Relaxed structures: KTiOTe

Biaxial strain was applied to KTiOTe in the (010) plane. Positive strain is tensile. Indices refer to the conventional cell of the ordered crystal (Pmm2). The atoms and the rest of the lattice relaxed, so that the only stress is the imposed one.

KTiOTe (Pmm2), -2% biaxial strain in the (010) plane, spin-polarized, relaxed in PBE (VASP):
{"group": "Pmm2", "cell": {"a": 3.54, "b": 4.909, "c": 6.201}, "sites": [["K", "1d", 0.5, 0.5, 0.6171], ["O", "1c", 0.5, 0, 0.8251], ["Te", "1b", 0, 0.5, 0.1443], ["Ti", "1a", 0, 0, 0.9434]]}

KTiOTe (Pmm2), -1% biaxial strain in the (010) plane, spin-polarized, relaxed in PBE (VASP):
{"group": "Pmm2", "cell": {"a": 3.576, "b": 4.867, "c": 6.264}, "sites": [["K", "1d", 0.5, 0.5, 0.615], ["O", "1c", 0.5, 0, 0.8279], ["Te", "1b", 0, 0.5, 0.1452], ["Ti", "1a", 0, 0, 0.9419]]}

KTiOTe (Pmm2), +1% biaxial strain in the (010) plane, spin-polarized, relaxed in PBE (VASP):
{"group": "Pmm2", "cell": {"a": 3.648, "b": 4.778, "c": 6.391}, "sites": [["K", "1d", 0.5, 0.5, 0.6103], ["O", "1c", 0.5, 0, 0.8329], ["Te", "1b", 0, 0.5, 0.1479], ["Ti", "1a", 0, 0, 0.9388]]}

KTiOTe (Pmm2), +2% biaxial strain in the (010) plane, spin-polarized, relaxed in PBE (VASP):
{"group": "Pmm2", "cell": {"a": 3.684, "b": 4.727, "c": 6.454}, "sites": [["K", "1d", 0.5, 0.5, 0.6075], ["O", "1c", 0.5, 0, 0.8351], ["Te", "1b", 0, 0.5, 0.15], ["Ti", "1a", 0, 0, 0.9372]]}

KTiOTe (Pmm2), +2% biaxial strain in the (010) plane, other dimensions held, spin-polarized, relaxed in PBE (VASP):
{"group": "Pmm2", "cell": {"a": 3.684, "b": 4.825, "c": 6.454}, "sites": [["K", "1d", 0.5, 0.5, 0.6101], ["O", "1c", 0.5, 0, 0.8371], ["Te", "1b", 0, 0.5, 0.1442], ["Ti", "1a", 0, 0, 0.9386]]}
